Relaxed point defects in SnMgB2O6 (R-3)

Each is one defect in a periodic cell, named by the atoms that it adds and removes. Nearby atoms may have rearranged, and its site needn't be the most stable one. Unless it was free, the lattice is the bulk crystal's, which may come from another functional.

F in place of one O atom (B22FMg11O65Sn11, charge +1), relaxed in r2SCAN:
110
Lattice="-2.3574 -1.3611 9.957 -9.4298 2.7221 -4.9785 2.3574 -9.5275 -4.9785" pbc="T T T"
Mg -7.072 -4.085 -7.472
O -3.04 -7.998 -6.216
B -2.271 -6.913 -6.236
B -7.067 -6.801 -6.188
O -5.675 -6.783 -6.175
O -7.749 -5.605 -6.176
O -5.368 -3.964 -6.187
O -8.041 -2.727 -6.203
Sn 2.353 -9.524 -4.973
Sn -7.07 -1.367 -4.981
Sn -4.877 -5.431 -4.853
B -4.721 -8.162 -3.771
O -1.385 -8.159 -3.784
B -0.004 -8.159 -3.768
O -4.03 -6.955 -3.791
O 0.681 -6.961 -3.759
O -1.696 -5.296 -3.837
O -3.754 -4.099 -3.781
B -2.368 -4.094 -3.795
O -8.734 -1.187 -3.759
O -4.02 -1.196 -3.761
O -6.091 -0.011 -3.756
O -8.747 1.203 -3.753
O 0.692 -9.347 -3.747
O -6.468 -5.272 -3.651
O -8.505 -4.061 -3.741
B -7.139 -4.06 -3.705
O -6.406 -2.898 -3.744
Mg -2.352 -6.809 -2.49
Mg -4.721 -2.709 -2.478
Mg -7.094 1.346 -2.51
Mg -7.106 -6.83 -2.443
O -0.688 -4.261 -1.257
O -0.978 -9.521 -1.231
O -3.054 -8.339 -1.231
O -5.398 -6.642 -1.217
O -0.68 -6.645 -1.239
B 0.01 -5.452 -1.231
B -9.432 -5.44 -1.212
O -8.055 -5.437 -1.206
B -4.715 -5.443 -1.215
O -3.335 -5.435 -1.242
O -5.408 -4.251 -1.219
O -7.76 -2.553 -1.226
O -3.044 -2.548 -1.237
B -7.078 -1.356 -1.217
B -2.36 -1.351 -1.226
O -5.697 -1.347 -1.221
O -0.983 -1.345 -1.229
O -7.768 -0.162 -1.222
O -3.059 -0.159 -1.228
O -10.096 1.529 -1.23
Sn -4.713 -8.173 -0.002
Sn -0.011 -8.166 -0.001
Sn -7.074 -4.074 0.002
Sn -2.339 -4.074 -0.029
Sn -9.429 -0.002 0.005
Sn -4.711 -0.024 0.013
O 0.675 -9.691 1.226
O -1.675 -7.993 1.219
O -8.443 -6.813 1.235
B -7.066 -6.8 1.235
O -3.746 -6.807 1.234
B -2.363 -6.8 1.214
O -6.383 -5.599 1.241
O -1.689 -5.599 1.213
O -8.732 -3.908 1.234
O -4.004 -3.89 1.186
B -9.42 -2.714 1.232
O -6.084 -2.723 1.226
B -4.707 -2.708 1.208
O -1.376 -2.725 1.213
B 0.002 -2.719 1.213
O -8.734 -1.52 1.232
O -4.023 -1.514 1.236
O -6.375 0.186 1.22
O -8.453 1.371 1.227
O -6.356 -7.984 1.269
Mg -4.661 -5.347 2.388
Mg -2.321 -9.549 2.461
Mg -0.022 -5.424 2.49
Mg -7.069 -1.365 2.497
Mg -2.347 -1.36 2.49
O -3.306 -8.153 3.728
F -5.361 -7.02 3.685
O -3.049 -5.288 3.74
O -5.67 -4.114 3.744
O -3.058 -2.898 3.743
O -0.683 -9.361 3.755
O -0.696 -6.969 3.753
B -7.048 -4.113 3.765
B -2.362 -4.084 3.755
O -0.985 -4.078 3.76
O -7.752 -2.932 3.759
O -10.109 -1.207 3.754
O -5.401 -1.199 3.754
B -9.428 -0.01 3.77
O -8.05 -0.001 3.761
B -4.714 -0.002 3.756
O -10.121 1.182 3.776
Sn -2.324 -6.78 4.99
Sn -4.716 -2.726 4.972
O -1.372 -5.437 6.217
O -4.044 -4.264 6.194
O -1.66 -2.552 6.202
B -7.07 -1.365 6.196
O -3.736 -1.378 6.193
B -2.358 -1.364 6.191
O -6.388 -0.165 6.214
Mg -2.358 -4.074 7.469

F in place of one O atom (B22FMg11O65Sn11, charge -1), loosely relaxed in r2SCAN:
110
Lattice="-2.3574 -1.3611 9.957 -9.4298 2.7221 -4.9785 2.3574 -9.5275 -4.9785" pbc="T T T"
Mg -7.084 -4.092 -7.478
O -5.796 -6.903 -6.429
O -5.498 -3.8 -6.383
B -7.117 -6.855 -6.287
B -2.206 -6.931 -6.332
O -3.033 -7.976 -6.188
O -7.795 -5.633 -6.226
O -8.069 -2.696 -6.221
Sn -7.053 -1.375 -4.996
Sn -4.696 -5.457 -4.876
O 0.696 -9.361 -3.761
B 0 -8.171 -3.76
O 0.679 -6.97 -3.755
O -1.699 -5.274 -3.815
O -8.486 -4.042 -3.773
O -8.737 -1.194 -3.778
O -8.754 1.181 -3.814
O -1.377 -8.174 -3.742
B -7.102 -4.076 -3.715
B -2.34 -4.035 -3.661
O -6.392 -2.882 -3.747
O -4.014 -1.163 -3.719
O -6.095 0.005 -3.748
B -4.714 -8.232 -3.641
O -6.456 -5.262 -3.624
O -4.029 -7.117 -3.411
O -3.651 -3.965 -3.432
Mg -7.07 -6.807 -2.488
Mg -7.117 1.358 -2.525
Mg -2.359 -6.809 -2.447
Mg -4.727 -2.689 -2.439
O -0.714 -4.241 -1.257
O -7.781 -0.179 -1.258
O -0.976 -9.529 -1.219
O -3.034 -8.36 -1.16
O -5.44 -6.61 -1.163
O -0.691 -6.63 -1.227
O -3.345 -5.459 -1.159
B -9.434 -5.435 -1.222
O -8.062 -5.423 -1.229
B -4.724 -5.434 -1.184
B -0.01 -5.431 -1.23
O -5.4 -4.231 -1.175
O -7.751 -2.561 -1.23
O -3.05 -2.515 -1.15
B -7.079 -1.359 -1.22
O -5.699 -1.338 -1.211
B -2.363 -1.333 -1.191
O -0.984 -1.329 -1.235
O -3.063 -0.145 -1.207
O -10.22 1.495 -1.214
Sn -9.423 -8.154 -0.011
Sn 0.02 -8.167 -0.006
Sn -4.714 -8.146 -0.003
Sn -7.082 -4.089 0.006
Sn -2.356 -4.082 -0.011
Sn -9.434 0.019 -0.02
Sn -4.728 -0.003 0.042
O 0.673 -9.691 1.236
O -6.403 -8.004 1.19
O -1.638 -7.989 1.227
O -8.455 -6.78 1.163
B -7.08 -6.802 1.203
O -3.706 -6.8 1.197
B -2.334 -6.799 1.204
O -6.378 -5.613 1.221
O -1.661 -5.596 1.221
O -8.752 -3.898 1.187
O -4.006 -3.885 1.221
B -9.432 -2.707 1.204
O -6.095 -2.744 1.244
B -4.721 -2.71 1.228
O -1.383 -2.736 1.221
B -0.006 -2.73 1.19
O -8.752 -1.513 1.211
O -6.414 0.072 1.2
O -8.46 1.333 1.224
O -4.042 -1.515 1.254
Mg -4.684 -5.347 2.398
Mg -2.294 -9.557 2.456
Mg -0.005 -5.435 2.485
Mg -7.074 -1.371 2.499
Mg -2.381 -1.377 2.498
F -5.134 -7.084 3.242
O -0.676 -9.361 3.741
O -3.051 -5.305 3.726
B -7.117 -4.064 3.701
O -3.077 -2.922 3.737
O -10.102 -1.194 3.745
B -9.424 0.005 3.748
O -8.044 0.024 3.746
O -10.127 1.188 3.733
O -3.234 -8.239 3.775
O -0.706 -6.969 3.756
O -5.715 -4.119 3.768
B -2.369 -4.1 3.753
O -0.991 -4.094 3.76
O -7.727 -2.809 3.788
O -5.396 -1.215 3.777
B -4.708 -0.021 3.795
Sn -2.348 -6.784 4.998
Sn -4.734 -2.759 4.984
O -1.381 -5.438 6.211
O -3.938 -4.233 6.185
O -1.66 -2.549 6.2
O -3.737 -1.376 6.182
B -2.357 -1.363 6.184
B -7.074 -1.343 6.215
O -6.402 -0.134 6.245
Mg -2.336 -4.056 7.465

F in place of one O atom (B22FMg11O65Sn11, atomic moments summing to 0.8 μB), loosely relaxed in r2SCAN:
110
Lattice="-2.3574 -1.3611 9.957 -9.4298 2.7221 -4.9785 2.3574 -9.5275 -4.9785" pbc="T T T"
Mg -7.075 -4.09 -7.466
O -5.741 -6.86 -6.272
B -2.212 -6.918 -6.313
O -5.457 -3.874 -6.262
O -3.024 -7.976 -6.203
B -7.1 -6.834 -6.228
O -7.78 -5.626 -6.202
O -8.052 -2.71 -6.206
Sn -7.065 -1.365 -4.979
Sn -4.806 -5.445 -4.866
O 0.691 -9.351 -3.755
O -1.382 -8.166 -3.759
B -0.003 -8.161 -3.762
O 0.679 -6.962 -3.753
O -1.714 -5.282 -3.842
O -8.492 -4.055 -3.756
O -8.736 -1.19 -3.764
O -8.751 1.196 -3.769
B -4.723 -8.206 -3.695
O -6.456 -5.269 -3.658
B -7.117 -4.066 -3.717
B -2.367 -4.059 -3.73
O -6.403 -2.885 -3.74
O -4.017 -1.178 -3.742
O -6.094 0 -3.748
O -4.035 -7.041 -3.585
O -3.72 -4.01 -3.596
Mg -7.087 -6.82 -2.467
Mg -2.362 -6.81 -2.474
Mg -4.724 -2.693 -2.454
Mg -7.105 1.364 -2.502
O -0.7 -4.253 -1.26
O -0.98 -9.529 -1.229
O -3.052 -8.352 -1.205
O -5.417 -6.627 -1.191
O -0.685 -6.636 -1.236
B -9.429 -5.438 -1.217
O -8.054 -5.431 -1.22
B -4.719 -5.439 -1.199
O -3.339 -5.446 -1.201
B 0.003 -5.442 -1.231
O -5.404 -4.242 -1.201
O -7.754 -2.555 -1.223
O -3.044 -2.536 -1.203
B -7.078 -1.354 -1.215
O -5.698 -1.339 -1.213
B -2.359 -1.345 -1.21
O -0.981 -1.336 -1.228
O -7.775 -0.168 -1.236
O -3.058 -0.155 -1.219
O -10.166 1.504 -1.222
Sn -9.422 -8.161 0.001
Sn -4.722 -8.16 -0.002
Sn 0.003 -8.165 -0.01
Sn -7.075 -4.085 0.008
Sn -2.347 -4.07 -0.018
Sn -9.43 0.003 -0.007
Sn -4.72 -0.005 0.02
O 0.674 -9.692 1.228
O -6.383 -7.994 1.226
O -1.654 -7.993 1.217
O -8.451 -6.799 1.206
B -7.074 -6.8 1.219
O -3.721 -6.803 1.211
B -2.344 -6.801 1.206
O -6.382 -5.605 1.231
O -1.672 -5.598 1.214
O -8.74 -3.906 1.22
O -4.004 -3.887 1.201
B -9.43 -2.716 1.222
O -6.087 -2.731 1.235
B -4.711 -2.706 1.214
O -1.378 -2.731 1.217
B -0.001 -2.722 1.208
O -8.747 -1.522 1.225
O -4.033 -1.51 1.24
O -6.393 0.121 1.216
O -8.464 1.337 1.238
Mg -4.67 -5.347 2.388
Mg -2.299 -9.559 2.455
Mg -0.013 -5.429 2.49
Mg -7.075 -1.37 2.498
Mg -2.364 -1.369 2.489
F -5.182 -7.038 3.386
O -0.672 -9.363 3.747
O -3.239 -8.213 3.743
O -3.046 -5.294 3.731
B -7.091 -4.086 3.739
O -3.069 -2.909 3.739
O -0.694 -6.969 3.757
O -5.7 -4.116 3.759
B -2.364 -4.09 3.754
O -0.987 -4.083 3.761
O -7.747 -2.865 3.772
O -10.108 -1.2 3.753
O -5.401 -1.209 3.764
B -9.429 -0.002 3.762
O -8.05 0.007 3.756
B -4.714 -0.013 3.771
O -10.126 1.187 3.754
Sn -2.339 -6.785 4.985
Sn -4.724 -2.745 4.98
O -1.381 -5.441 6.217
O -3.994 -4.246 6.195
O -1.66 -2.552 6.2
B -7.072 -1.352 6.207
O -3.736 -1.379 6.184
B -2.357 -1.365 6.186
O -6.392 -0.149 6.229
Mg -2.35 -4.063 7.469
